Relaxed structures: P-6m2 MoC(10-10) on F-43m TaRuSb(110)

10 cells of MoC(10-10) on 3 of TaRuSb(110), with [1-216] along [001]; the film is strained by +1.1% and −3.5% in the plane and +0.7% along its normal. The learned potential PET-MAD placed the film on the substrate, for up to three pairs of terminations. DFT then relaxed up to 6 Å on each side of the interface, with the rest of the substrate held and the rest of the film rigid, and the same atoms of each slab alone.

The interface (50 C, 50 Mo, 33 Ru, 33 Sb and 33 Ta atoms), relaxed in r2SCAN+rVV10:
199
Lattice="0 6.1405 0 -13.0261 0 0 0 0 48" pbc="T T F"
Sb -13.023 2.966 6.733
Sb -8.681 2.966 6.733
Sb -4.339 2.966 6.733
Ru -10.851 4.646 7.045
Ru -6.508 4.646 7.045
Ru -2.166 4.646 7.045
Ta -13.024 6.138 7.045
Ta -8.682 6.138 7.045
Ta -4.34 6.138 7.045
Ta -10.854 3.086 9.016
Ta -6.511 3.086 9.016
Ta -2.169 3.086 9.016
Sb -10.855 0.018 9.14
Sb -6.513 0.018 9.14
Sb -2.171 0.018 9.14
Ru -8.684 1.496 9.085
Ru -4.342 1.496 9.085
Ru 0 1.496 9.085
Sb -8.684 3.068 11.228
Sb -4.342 3.068 11.228
Sb 0 3.068 11.228
Ru -10.855 4.607 11.262
Ru -6.513 4.607 11.262
Ru -2.171 4.607 11.262
Ta -13.024 6.13 11.274
Ta -8.682 6.13 11.274
Ta -4.34 6.13 11.274
Sb -10.855 0 13.413
Sb -6.513 0 13.413
Sb -2.171 0 13.413
Ru -8.684 1.535 13.413
Ru -4.342 1.535 13.413
Ru 0 1.535 13.413
Ta -10.855 3.07 13.413
Ta -6.513 3.07 13.413
Ta -2.171 3.07 13.413
Ta -8.684 0 15.584
Ta -4.342 0 15.584
Ta 0 0 15.584
Sb -8.684 3.07 15.584
Sb -4.342 3.07 15.584
Sb 0 3.07 15.584
Ru -10.855 4.605 15.584
Ru -6.513 4.605 15.584
Ru -2.171 4.605 15.584
Sb -10.855 0 17.755
Sb -6.513 0 17.755
Sb -2.171 0 17.755
Ru -8.684 1.535 17.755
Ru -4.342 1.535 17.755
Ru 0 1.535 17.755
Ta -10.855 3.07 17.755
Ta -6.513 3.07 17.755
Ta -2.171 3.07 17.755
Ta -8.684 0 19.926
Ta -4.342 0 19.926
Ta 0 0 19.926
Sb -8.684 3.07 19.926
Sb -4.342 3.07 19.926
Sb 0 3.07 19.926
Ru -10.855 4.605 19.926
Ru -6.513 4.605 19.926
Ru -2.171 4.605 19.926
Sb -10.855 0 22.097
Sb -6.513 0 22.097
Sb -2.171 0 22.097
Ru -8.684 1.535 22.097
Ru -4.342 1.535 22.097
Ru 0 1.535 22.097
Ta -10.855 3.07 22.097
Ta -6.513 3.07 22.097
Ta -2.171 3.07 22.097
Sb -8.672 3.067 24.248
Sb -4.349 3.092 24.246
Sb -0.006 3.097 24.227
Ta -13.014 0.009 24.259
Ta -4.355 0.026 24.294
Ru -10.852 4.59 24.268
Ru -6.505 4.615 24.291
Ru -2.181 4.625 24.294
Ta -8.68 6.122 24.265
Ru -8.706 1.481 26.355
Ru -12.986 1.562 26.357
Ru -4.348 1.611 26.438
Ta -10.839 3.007 26.414
Ta -2.175 3.141 26.409
Sb -2.151 0.064 26.461
Ta -6.538 3.093 26.454
Sb -10.859 6.048 26.464
Sb -6.507 6.133 26.506
Sb -0.141 3.144 28.399
Sb -8.669 2.943 28.478
Sb -4.261 3.244 28.473
Ta -4.319 0.057 28.696
Ta -12.799 0.228 28.729
Ru -10.907 4.417 28.728
Ru -6.581 4.628 28.73
Ta -8.802 6.027 28.683
Ru -2.064 4.939 28.82
C -2.799 0.41 30.314
C -0.116 1.696 30.268
C -10.579 3.04 30.429
C -11.831 5.42 30.436
C -5.383 5.408 30.373
C -9.242 0.499 30.534
C -7.899 4.245 30.467
C -6.644 1.729 30.625
C -4.081 2.907 30.564
C -1.507 4.145 30.632
Mo -11.214 1.143 31.205
Mo -2.138 2.288 31.234
Mo -8.609 2.353 31.232
Mo -12.503 3.573 31.239
Mo -0.832 5.996 31.232
Mo -4.746 1.079 31.294
Mo -6.025 3.566 31.288
Mo -9.912 4.817 31.29
Mo -3.414 4.772 31.3
Mo -7.311 6.052 31.306
C -1.452 1.109 32.887
C -11.881 2.333 32.893
C -9.263 3.571 32.93
C -0.144 4.788 32.913
C -10.582 6.04 32.931
C -4.057 6.014 32.946
C -7.973 1.127 32.961
C -5.364 2.337 32.984
C -2.761 3.545 32.956
C -6.667 4.798 32.962
Mo -12.525 0.497 33.77
Mo -6.013 0.497 33.805
Mo -9.923 1.731 33.781
Mo -3.401 1.718 33.789
Mo -0.806 2.947 33.764
Mo -7.318 2.958 33.794
Mo -11.224 4.181 33.771
Mo -4.717 4.175 33.8
Mo -8.617 5.417 33.798
Mo -2.109 5.401 33.78
C -9.27 0.494 35.464
C -2.757 0.494 35.464
C -6.665 1.722 35.464
C -0.152 1.722 35.464
C -10.573 2.95 35.464
C -4.06 2.95 35.464
C -7.968 4.179 35.464
C -1.454 4.179 35.464
C -11.875 5.407 35.464
C -5.362 5.407 35.464
Mo -11.227 1.111 36.318
Mo -4.714 1.111 36.318
Mo -8.622 2.339 36.318
Mo -2.109 2.339 36.318
Mo -12.53 3.567 36.318
Mo -6.016 3.567 36.318
Mo -9.924 4.796 36.318
Mo -3.411 4.796 36.318
Mo -7.319 6.024 36.318
Mo -0.806 6.024 36.318
C -7.97 1.109 37.999
C -1.457 1.109 37.999
C -11.878 2.337 37.999
C -5.365 2.337 37.999
C -9.273 3.565 37.999
C -2.76 3.565 37.999
C -6.668 4.793 37.999
C -0.155 4.793 37.999
C -10.575 6.021 37.999
C -4.062 6.021 37.999
Mo -12.53 0.497 38.854
Mo -6.017 0.497 38.854
Mo -9.925 1.725 38.854
Mo -3.412 1.725 38.854
Mo -7.32 2.954 38.854
Mo -0.807 2.954 38.854
Mo -11.228 4.182 38.854
Mo -4.715 4.182 38.854
Mo -8.623 5.41 38.854
Mo -2.11 5.41 38.854
C -9.276 0.493 40.567
C -2.763 0.493 40.567
C -6.67 1.721 40.567
C -0.158 1.721 40.567
C -10.578 2.949 40.567
C -4.065 2.949 40.567
C -7.973 4.177 40.567
C -1.46 4.177 40.567
C -11.881 5.405 40.567
C -5.368 5.405 40.567
Mo -11.23 1.109 41.302
Mo -4.717 1.109 41.302
Mo -8.625 2.337 41.302
Mo -2.112 2.337 41.302
Mo -12.533 3.565 41.302
Mo -6.02 3.565 41.302
Mo -9.928 4.793 41.302
Mo -3.415 4.793 41.302
Mo -7.322 6.022 41.302
Mo -0.809 6.022 41.302

The strained slab of P-6m2 MoC(10-10) alone (50 C and 50 Mo atoms), relaxed in r2SCAN+rVV10:
100
Lattice="0 6.1405 0 -13.0261 0 0 0 0 24" pbc="T T F"
C -9.266 0.484 6.616
C -2.753 0.484 6.616
C -6.661 1.712 6.616
C -0.148 1.712 6.616
C -10.569 2.94 6.616
C -4.056 2.94 6.616
C -7.964 4.168 6.616
C -1.451 4.168 6.617
C -11.871 5.396 6.616
C -5.358 5.396 6.616
Mo -11.22 1.099 7.232
Mo -4.707 1.099 7.232
Mo -8.614 2.327 7.232
Mo -2.102 2.327 7.232
Mo -12.522 3.555 7.232
Mo -6.009 3.556 7.232
Mo -9.917 4.784 7.232
Mo -3.404 4.784 7.232
Mo -7.312 6.012 7.232
Mo -0.799 6.012 7.232
C -7.964 1.098 8.945
C -1.451 1.099 8.945
C -11.871 2.327 8.945
C -5.359 2.327 8.945
C -9.266 3.555 8.945
C -2.753 3.555 8.945
C -6.661 4.783 8.945
C -0.148 4.783 8.945
C -10.569 6.011 8.945
C -4.056 6.011 8.945
Mo -12.523 0.485 9.783
Mo -6.01 0.485 9.783
Mo -9.918 1.713 9.783
Mo -3.405 1.713 9.783
Mo -7.312 2.941 9.783
Mo -0.799 2.941 9.783
Mo -11.22 4.169 9.783
Mo -4.707 4.169 9.783
Mo -8.615 5.397 9.783
Mo -2.102 5.397 9.783
C -9.265 0.484 11.461
C -2.752 0.484 11.461
C -6.66 1.712 11.461
C -0.147 1.712 11.461
C -10.568 2.94 11.461
C -4.055 2.94 11.461
C -7.963 4.168 11.461
C -1.45 4.168 11.461
C -11.871 5.396 11.461
C -5.358 5.396 11.461
Mo -11.222 1.101 12.316
Mo -4.709 1.101 12.316
Mo -8.617 2.329 12.316
Mo -2.104 2.329 12.316
Mo -12.525 3.557 12.316
Mo -6.012 3.557 12.316
Mo -9.92 4.785 12.316
Mo -3.407 4.785 12.316
Mo -7.314 6.013 12.316
Mo -0.801 6.013 12.316
C -7.965 1.098 13.996
C -1.452 1.098 13.996
C -11.873 2.326 13.996
C -5.36 2.326 13.996
C -9.268 3.554 13.996
C -2.755 3.554 13.996
C -6.663 4.783 13.996
C -0.15 4.783 13.996
C -10.571 6.011 13.996
C -4.058 6.011 13.996
Mo -12.526 0.487 14.851
Mo -6.013 0.487 14.851
Mo -9.921 1.715 14.851
Mo -3.407 1.715 14.851
Mo -7.315 2.943 14.851
Mo -0.802 2.943 14.851
Mo -11.223 4.171 14.851
Mo -4.71 4.171 14.851
Mo -8.618 5.399 14.851
Mo -2.105 5.399 14.851
C -9.271 0.482 16.565
C -2.758 0.482 16.565
C -6.666 1.71 16.565
C -0.153 1.71 16.565
C -10.574 2.938 16.565
C -4.061 2.938 16.565
C -7.968 4.166 16.565
C -1.455 4.166 16.565
C -11.876 5.394 16.565
C -5.363 5.394 16.565
Mo -11.226 1.099 17.3
Mo -4.713 1.099 17.3
Mo -8.62 2.327 17.3
Mo -2.107 2.327 17.3
Mo -12.528 3.555 17.3
Mo -6.015 3.555 17.3
Mo -9.923 4.783 17.3
Mo -3.41 4.783 17.3
Mo -7.318 6.011 17.3
Mo -0.805 6.011 17.3
